Relaxed structures: Cmcm ZrGe2(010) on P-3m1 HfS2(0001)

5 cells of ZrGe2(010) on 6 of HfS2(0001), with [001] along [11-20]; the film is strained by −1.0% and −3.5% in the plane and +2.0% along its normal. The learned potential PET-MAD placed the film on the substrate, for up to three pairs of terminations. DFT then relaxed up to 6 Å on each side of the interface, with the rest of the substrate held and the rest of the film rigid, and the same atoms of each slab alone.

The interface (40 Ge, 24 Hf, 48 S and 20 Zr atoms), relaxed in r2SCAN+rVV10:
132
Lattice="3.6298 0 0 0 18.8611 0 0 0 50.4" pbc="T T F"
S 1.813 1.04 7.237
S 3.628 4.183 7.237
S 1.813 7.327 7.237
S 3.628 10.47 7.237
S 1.813 13.614 7.237
S 3.628 16.757 7.237
Hf 1.81 3.13 8.672
Hf 3.624 6.273 8.672
Hf 1.81 9.417 8.672
Hf 3.624 12.56 8.672
Hf 1.81 15.704 8.672
Hf 3.624 18.847 8.672
S 3.626 2.088 10.107
S 1.812 5.232 10.107
S 3.626 8.375 10.107
S 1.812 11.519 10.107
S 3.626 14.662 10.107
S 1.812 17.806 10.107
S 1.815 1.048 13.118
S 0 4.191 13.118
S 1.815 7.335 13.118
S 0 10.478 13.118
S 1.815 13.622 13.118
S 0 16.765 13.118
Hf 0 0 14.554
Hf 1.815 3.143 14.554
Hf 0 6.287 14.554
Hf 1.815 9.431 14.554
Hf 0 12.574 14.554
Hf 1.815 15.718 14.554
S 0 2.096 15.99
S 1.815 5.239 15.99
S 0 8.383 15.99
S 1.815 11.526 15.99
S 0 14.67 15.99
S 1.815 17.813 15.99
S 1.815 1.048 19.003
S 0 4.191 19.003
S 1.815 7.335 19.003
S 0 10.478 19.003
S 1.815 13.622 19.003
S 0 16.765 19.003
Hf 0 0 20.439
Hf 1.815 3.143 20.439
Hf 0 6.287 20.439
Hf 1.815 9.431 20.439
Hf 0 12.574 20.439
Hf 1.815 15.718 20.439
S 0 2.096 21.875
S 1.815 5.239 21.875
S 0 8.383 21.875
S 1.815 11.526 21.875
S 0 14.67 21.875
S 1.815 17.813 21.875
S 3.617 4.21 24.738
S 1.802 7.318 24.673
S 3.617 10.493 24.792
S 1.802 1.058 24.944
S 1.802 13.534 24.907
S 3.616 16.841 24.964
Hf 3.617 6.298 26.133
Hf 1.802 9.328 26.102
Hf 1.802 3.277 26.222
Hf 1.801 15.654 26.216
Hf 3.617 0.149 26.424
Hf 3.617 12.484 26.357
S 1.802 5.399 27.738
S 3.617 8.374 27.697
S 3.616 14.644 27.749
S 3.617 2.307 27.765
S 1.802 11.304 27.79
S 1.801 17.755 27.896
Zr 3.616 6.438 29.688
Zr 3.615 10.399 29.675
Zr 3.615 17.849 29.983
Zr 3.615 2.732 30.311
Zr 3.615 14.065 30.282
Ge 1.801 8.41 30.455
Ge 1.8 0.844 30.643
Ge 1.8 15.963 30.643
Ge 1.8 4.658 30.67
Ge 1.8 12.158 30.709
Ge 3.616 8.403 32.232
Ge 3.616 0.846 32.475
Ge 3.616 4.66 32.506
Ge 3.616 12.153 32.524
Ge 3.616 15.96 32.469
Zr 1.801 6.556 33.225
Zr 1.801 10.256 33.228
Zr 1.801 2.757 33.279
Zr 1.801 14.055 33.27
Zr 1.801 17.834 33.284
Ge 1.801 0.861 35.445
Ge 1.801 4.633 35.445
Ge 1.801 8.405 35.445
Ge 1.801 12.177 35.445
Ge 1.801 15.95 35.445
Ge 3.616 2.746 35.471
Ge 3.616 6.519 35.471
Ge 3.616 10.291 35.471
Ge 3.616 14.063 35.471
Ge 3.616 17.835 35.471
Zr 3.616 0.861 37.662
Zr 3.616 4.633 37.662
Zr 3.616 8.405 37.662
Zr 3.616 12.177 37.662
Zr 3.616 15.949 37.662
Ge 1.8 2.747 38.437
Ge 1.8 6.519 38.437
Ge 1.8 10.291 38.437
Ge 1.8 14.063 38.437
Ge 1.8 17.835 38.437
Ge 3.618 2.74 40.265
Ge 3.618 6.512 40.265
Ge 3.618 10.284 40.265
Ge 3.618 14.056 40.265
Ge 3.618 17.829 40.265
Zr 1.803 0.854 40.849
Zr 1.803 4.626 40.849
Zr 1.803 8.398 40.849
Zr 1.803 12.171 40.849
Zr 1.803 15.943 40.849
Ge 1.805 2.749 43.13
Ge 1.805 6.521 43.13
Ge 1.805 10.293 43.13
Ge 1.805 14.066 43.13
Ge 1.805 17.838 43.13
Ge 3.618 0.859 43.208
Ge 3.618 4.631 43.208
Ge 3.618 8.403 43.208
Ge 3.618 12.175 43.208
Ge 3.618 15.947 43.208

The strained slab of Cmcm ZrGe2(010) alone (40 Ge and 20 Zr atoms), relaxed in r2SCAN+rVV10:
60
Lattice="3.6298 0 0 0 18.8611 0 0 0 25.92" pbc="T T F"
Ge 1.804 0.865 6.343
Ge 1.804 4.638 6.342
Ge 1.804 8.41 6.344
Ge 1.804 12.182 6.342
Ge 1.804 15.954 6.343
Zr 3.619 2.752 6.461
Zr 3.619 6.524 6.461
Zr 3.619 10.296 6.461
Zr 3.619 14.068 6.461
Zr 3.619 17.84 6.461
Ge 3.617 0.866 8.542
Ge 3.617 4.638 8.541
Ge 3.617 8.41 8.542
Ge 3.617 12.182 8.541
Ge 3.617 15.954 8.542
Zr 1.802 2.752 9.458
Zr 1.802 6.524 9.458
Zr 1.802 10.296 9.458
Zr 1.802 14.068 9.457
Zr 1.802 17.84 9.457
Ge 1.802 0.866 11.632
Ge 1.802 4.638 11.632
Ge 1.802 8.41 11.632
Ge 1.802 12.182 11.632
Ge 1.802 15.955 11.632
Ge 3.617 2.751 11.658
Ge 3.617 6.524 11.658
Ge 3.617 10.296 11.658
Ge 3.617 14.068 11.658
Ge 3.617 17.84 11.658
Zr 3.617 0.866 13.848
Zr 3.617 4.638 13.848
Zr 3.617 8.41 13.848
Zr 3.617 12.182 13.848
Zr 3.617 15.954 13.848
Ge 1.802 2.752 14.623
Ge 1.802 6.524 14.623
Ge 1.802 10.296 14.623
Ge 1.802 14.068 14.623
Ge 1.802 17.84 14.623
Ge 3.62 2.745 16.451
Ge 3.62 6.517 16.451
Ge 3.62 10.289 16.451
Ge 3.62 14.061 16.451
Ge 3.62 17.834 16.451
Zr 1.804 0.859 17.036
Zr 1.804 4.631 17.036
Zr 1.804 8.403 17.036
Zr 1.804 12.176 17.036
Zr 1.804 15.948 17.036
Ge 1.806 2.754 19.317
Ge 1.806 6.526 19.317
Ge 1.806 10.298 19.317
Ge 1.806 14.071 19.317
Ge 1.806 17.843 19.317
Ge 3.619 0.864 19.394
Ge 3.619 4.636 19.394
Ge 3.619 8.408 19.394
Ge 3.619 12.18 19.394
Ge 3.619 15.953 19.394

The interface (40 Ge, 24 Hf, 48 S and 20 Zr atoms), relaxed in r2SCAN+rVV10:
132
Lattice="3.6298 0 0 0 18.8611 0 0 0 50.4" pbc="T T F"
S 1.813 1.04 6.937
S 3.628 4.183 6.937
S 1.813 7.327 6.937
S 3.628 10.47 6.937
S 1.813 13.614 6.937
S 3.628 16.757 6.937
Hf 1.81 3.13 8.372
Hf 3.624 6.273 8.372
Hf 1.81 9.417 8.372
Hf 3.624 12.56 8.372
Hf 1.81 15.704 8.372
Hf 3.624 18.847 8.372
S 3.626 2.088 9.807
S 1.812 5.232 9.807
S 3.626 8.375 9.807
S 1.812 11.519 9.807
S 3.626 14.662 9.807
S 1.812 17.806 9.807
S 1.815 1.048 12.818
S 0 4.191 12.818
S 1.815 7.335 12.818
S 0 10.478 12.818
S 1.815 13.622 12.818
S 0 16.765 12.818
Hf 0 0 14.254
Hf 1.815 3.143 14.254
Hf 0 6.287 14.254
Hf 1.815 9.431 14.254
Hf 0 12.574 14.254
Hf 1.815 15.718 14.254
S 0 2.096 15.69
S 1.815 5.239 15.69
S 0 8.383 15.69
S 1.815 11.526 15.69
S 0 14.67 15.69
S 1.815 17.813 15.69
S 1.815 1.048 18.703
S 0 4.191 18.703
S 1.815 7.335 18.703
S 0 10.478 18.703
S 1.815 13.622 18.703
S 0 16.765 18.703
Hf 0 0 20.139
Hf 1.815 3.143 20.139
Hf 0 6.287 20.139
Hf 1.815 9.431 20.139
Hf 0 12.574 20.139
Hf 1.815 15.718 20.139
S 0 2.096 21.575
S 1.815 5.239 21.575
S 0 8.383 21.575
S 1.815 11.526 21.575
S 0 14.67 21.575
S 1.815 17.813 21.575
S 1.86 1.042 24.455
S 0.045 4.264 24.488
S 0.045 10.494 24.569
S 1.861 13.596 24.649
S 0.044 16.66 24.59
S 1.86 7.28 24.655
Hf 0.045 18.822 25.833
Hf 1.859 3.192 25.853
Hf 1.862 9.42 25.972
Hf 0.047 12.535 26.046
Hf 0.046 6.264 26.091
Hf 1.859 15.681 26.076
S 0.047 2.061 27.299
S 1.859 17.908 27.429
S 1.861 5.094 27.525
S 0.043 8.447 27.501
S 1.866 11.479 27.573
S 0.041 14.632 27.558
Ge 0.095 2.025 29.695
Ge 0.096 9.475 29.867
Ge 0.098 13.346 29.982
Ge 0.099 5.814 30.121
Ge 0.1 17.084 30.163
Zr 1.909 11.41 30.452
Zr 1.912 0.123 30.57
Zr 1.912 3.918 30.601
Zr 1.914 7.674 30.716
Zr 1.916 15.193 30.693
Ge 0.1 0.13 32.802
Ge 1.915 2.011 32.763
Ge 0.1 3.89 32.817
Ge 1.915 5.766 32.837
Ge 1.914 9.564 32.79
Ge 0.099 11.428 32.755
Ge 1.915 13.296 32.789
Ge 1.915 17.11 32.83
Ge 0.1 7.663 32.867
Ge 0.1 15.206 32.862
Zr 0.101 2.006 35.019
Zr 0.101 5.778 35.019
Zr 0.101 9.55 35.019
Zr 0.101 13.322 35.019
Zr 0.101 17.094 35.019
Ge 1.915 0.119 35.794
Ge 1.915 3.891 35.794
Ge 1.915 7.664 35.794
Ge 1.915 11.436 35.794
Ge 1.915 15.208 35.794
Ge 0.101 0.12 37.553
Ge 0.101 3.892 37.553
Ge 0.101 7.664 37.553
Ge 0.101 11.436 37.553
Ge 0.101 15.208 37.553
Zr 1.916 2.006 38.328
Zr 1.916 5.778 38.328
Zr 1.916 9.55 38.328
Zr 1.916 13.322 38.328
Zr 1.916 17.094 38.328
Ge 1.922 0.117 40.513
Ge 1.922 3.89 40.513
Ge 1.922 7.662 40.513
Ge 1.922 11.434 40.513
Ge 1.922 15.206 40.513
Ge 0.106 2.004 40.553
Ge 0.106 5.777 40.553
Ge 0.106 9.549 40.553
Ge 0.106 13.321 40.553
Ge 0.106 17.093 40.553
Zr 0.109 0.114 42.71
Zr 0.109 3.887 42.71
Zr 0.109 7.659 42.71
Zr 0.109 11.431 42.71
Zr 0.109 15.203 42.71
Ge 1.924 2 43.489
Ge 1.924 5.772 43.489
Ge 1.924 9.544 43.489
Ge 1.924 13.316 43.489
Ge 1.924 17.088 43.489

The strained slab of Cmcm ZrGe2(010) alone (40 Ge and 20 Zr atoms), relaxed in r2SCAN+rVV10:
60
Lattice="3.6298 0 0 0 18.8611 0 0 0 26.88" pbc="T T F"
Ge 0.13 2 6.755
Ge 0.13 5.773 6.757
Ge 0.13 9.545 6.751
Ge 0.13 13.316 6.757
Ge 0.13 17.09 6.755
Zr 1.945 3.886 7.449
Zr 1.945 11.431 7.45
Zr 1.945 15.204 7.449
Zr 1.945 0.114 7.452
Zr 1.945 7.659 7.45
Ge 1.945 2 9.645
Ge 1.945 5.772 9.645
Ge 1.945 9.545 9.645
Ge 1.945 13.317 9.645
Ge 1.945 17.09 9.645
Ge 0.13 0.114 9.658
Ge 0.13 3.886 9.657
Ge 0.13 7.659 9.658
Ge 0.13 11.431 9.658
Ge 0.13 15.203 9.657
Zr 0.13 2 11.852
Zr 0.13 5.772 11.852
Zr 0.13 9.545 11.852
Zr 0.13 13.317 11.852
Zr 0.13 17.089 11.852
Ge 1.945 0.114 12.627
Ge 1.945 3.886 12.627
Ge 1.945 7.658 12.627
Ge 1.945 11.431 12.627
Ge 1.945 15.203 12.627
Ge 0.13 0.114 14.386
Ge 0.13 3.887 14.386
Ge 0.13 7.659 14.386
Ge 0.13 11.431 14.386
Ge 0.13 15.203 14.386
Zr 1.946 2 15.161
Zr 1.946 5.773 15.161
Zr 1.946 9.545 15.161
Zr 1.946 13.317 15.161
Zr 1.946 17.089 15.161
Ge 1.951 0.112 17.346
Ge 1.951 3.885 17.346
Ge 1.951 7.657 17.346
Ge 1.951 11.429 17.346
Ge 1.951 15.201 17.346
Ge 0.135 1.999 17.386
Ge 0.135 5.771 17.386
Ge 0.135 9.544 17.386
Ge 0.135 13.316 17.386
Ge 0.135 17.088 17.386
Zr 0.138 0.109 19.543
Zr 0.138 3.881 19.543
Zr 0.138 7.654 19.543
Zr 0.138 11.426 19.543
Zr 0.138 15.198 19.543
Ge 1.954 1.994 20.322
Ge 1.954 5.767 20.322
Ge 1.954 9.539 20.322
Ge 1.954 13.311 20.322
Ge 1.954 17.083 20.322

The interface (40 Ge, 24 Hf, 48 S and 20 Zr atoms), relaxed in r2SCAN+rVV10:
132
Lattice="3.6298 0 0 0 18.8611 0 0 0 50.4" pbc="T T F"
S 1.813 1.04 6.894
S 3.628 4.183 6.894
S 1.813 7.327 6.894
S 3.628 10.47 6.894
S 1.813 13.614 6.894
S 3.628 16.757 6.894
Hf 1.81 3.13 8.329
Hf 3.624 6.273 8.329
Hf 1.81 9.417 8.329
Hf 3.624 12.56 8.329
Hf 1.81 15.704 8.329
Hf 3.624 18.847 8.329
S 3.626 2.088 9.764
S 1.812 5.232 9.764
S 3.626 8.375 9.764
S 1.812 11.519 9.764
S 3.626 14.662 9.764
S 1.812 17.806 9.764
S 1.815 1.048 12.775
S 0 4.191 12.775
S 1.815 7.335 12.775
S 0 10.478 12.775
S 1.815 13.622 12.775
S 0 16.765 12.775
Hf 0 0 14.211
Hf 1.815 3.143 14.211
Hf 0 6.287 14.211
Hf 1.815 9.431 14.211
Hf 0 12.574 14.211
Hf 1.815 15.718 14.211
S 0 2.096 15.647
S 1.815 5.239 15.647
S 0 8.383 15.647
S 1.815 11.526 15.647
S 0 14.67 15.647
S 1.815 17.813 15.647
S 1.815 1.048 18.66
S 0 4.191 18.66
S 1.815 7.335 18.66
S 0 10.478 18.66
S 1.815 13.622 18.66
S 0 16.765 18.66
Hf 0 0 20.096
Hf 1.815 3.143 20.096
Hf 0 6.287 20.096
Hf 1.815 9.431 20.096
Hf 0 12.574 20.096
Hf 1.815 15.718 20.096
S 0 2.096 21.532
S 1.815 5.239 21.532
S 0 8.383 21.532
S 1.815 11.526 21.532
S 0 14.67 21.532
S 1.815 17.813 21.532
S 1.799 1.053 24.476
S 3.613 4.197 24.489
S 1.798 7.338 24.497
S 3.612 10.481 24.501
S 1.798 13.619 24.497
S 3.613 16.762 24.481
Hf 3.613 0.003 25.903
Hf 1.798 3.149 25.919
Hf 3.613 6.292 25.932
Hf 1.796 9.431 25.937
Hf 3.613 12.574 25.932
Hf 1.799 15.723 25.923
S 3.614 2.09 27.358
S 1.798 5.237 27.368
S 3.612 8.382 27.378
S 1.798 11.528 27.38
S 3.612 14.681 27.366
S 1.799 17.823 27.354
Ge 1.599 7.272 30.522
Ge 3.405 1.639 30.72
Ge 3.408 12.928 30.748
Ge 1.599 14.823 30.736
Ge 3.409 16.719 30.727
Ge 1.594 3.536 30.795
Ge 3.405 9.195 30.842
Ge 1.588 11.045 30.84
Ge 1.59 18.611 30.811
Ge 3.411 5.384 30.856
Zr 3.408 7.286 33.086
Zr 3.409 14.831 33.108
Zr 3.406 18.595 33.147
Zr 3.408 3.504 33.154
Zr 3.406 11.065 33.174
Ge 1.591 1.618 33.683
Ge 1.593 5.402 33.685
Ge 1.592 9.167 33.683
Ge 1.592 12.955 33.688
Ge 1.593 16.709 33.688
Ge 3.407 1.626 35.521
Ge 3.407 5.398 35.521
Ge 3.407 9.17 35.521
Ge 3.407 12.942 35.521
Ge 3.407 16.715 35.521
Zr 1.593 3.512 36.295
Zr 1.593 7.284 36.295
Zr 1.593 11.056 36.295
Zr 1.593 14.828 36.295
Zr 1.593 18.601 36.295
Ge 1.592 1.626 38.486
Ge 3.407 3.511 38.512
Ge 1.592 5.398 38.486
Ge 3.407 7.283 38.512
Ge 1.592 9.17 38.486
Ge 3.407 11.056 38.512
Ge 1.592 12.942 38.486
Ge 3.407 14.828 38.512
Ge 1.592 16.714 38.486
Ge 3.407 18.6 38.512
Zr 3.406 1.622 40.679
Zr 3.406 5.394 40.679
Zr 3.406 9.167 40.679
Zr 3.406 12.939 40.679
Zr 3.406 16.711 40.679
Ge 1.591 3.51 41.515
Ge 1.591 7.282 41.515
Ge 1.591 11.054 41.515
Ge 1.591 14.826 41.515
Ge 1.591 18.598 41.515
Zr 1.59 1.623 43.538
Zr 1.59 5.395 43.538
Zr 1.59 9.168 43.538
Zr 1.59 12.94 43.538
Zr 1.59 16.712 43.538
Ge 3.407 3.508 43.617
Ge 3.407 7.281 43.617
Ge 3.407 11.053 43.617
Ge 3.407 14.825 43.617
Ge 3.407 18.597 43.617

The strained slab of Cmcm ZrGe2(010) alone (40 Ge and 20 Zr atoms), relaxed in r2SCAN+rVV10:
60
Lattice="3.6298 0 0 0 18.8611 0 0 0 25.92" pbc="T T F"
Ge 1.588 3.517 6.508
Ge 1.588 7.289 6.508
Ge 1.588 11.061 6.508
Ge 1.588 14.834 6.508
Ge 1.588 18.606 6.508
Ge 3.403 1.631 6.563
Ge 3.403 5.403 6.563
Ge 3.403 9.175 6.563
Ge 3.403 12.947 6.563
Ge 3.403 16.72 6.563
Zr 3.403 3.517 8.909
Zr 3.403 7.289 8.909
Zr 3.403 11.061 8.909
Zr 3.403 14.834 8.909
Zr 3.403 18.606 8.909
Ge 1.588 1.631 9.463
Ge 1.588 5.403 9.463
Ge 1.588 9.175 9.463
Ge 1.588 12.947 9.463
Ge 1.588 16.72 9.463
Ge 3.401 1.631 11.298
Ge 3.401 5.403 11.298
Ge 3.401 9.175 11.298
Ge 3.401 12.947 11.298
Ge 3.401 16.72 11.298
Zr 1.587 3.517 12.073
Zr 1.587 7.289 12.073
Zr 1.587 11.061 12.073
Zr 1.587 14.833 12.073
Zr 1.587 18.606 12.073
Ge 1.587 1.631 14.263
Ge 3.402 3.516 14.289
Ge 1.587 5.403 14.263
Ge 3.402 7.289 14.289
Ge 1.587 9.175 14.263
Ge 3.402 11.061 14.289
Ge 1.587 12.947 14.263
Ge 3.402 14.833 14.289
Ge 1.587 16.72 14.263
Ge 3.402 18.605 14.289
Zr 3.401 1.627 16.456
Zr 3.401 5.4 16.456
Zr 3.401 9.172 16.456
Zr 3.401 12.944 16.456
Zr 3.401 16.716 16.456
Ge 1.585 3.515 17.292
Ge 1.585 7.287 17.292
Ge 1.585 11.059 17.292
Ge 1.585 14.831 17.292
Ge 1.585 18.604 17.292
Zr 1.584 1.628 19.316
Zr 1.584 5.4 19.316
Zr 1.584 9.173 19.316
Zr 1.584 12.945 19.316
Zr 1.584 16.717 19.316
Ge 3.401 3.513 19.395
Ge 3.401 7.286 19.395
Ge 3.401 11.058 19.395
Ge 3.401 14.83 19.395
Ge 3.401 18.602 19.395
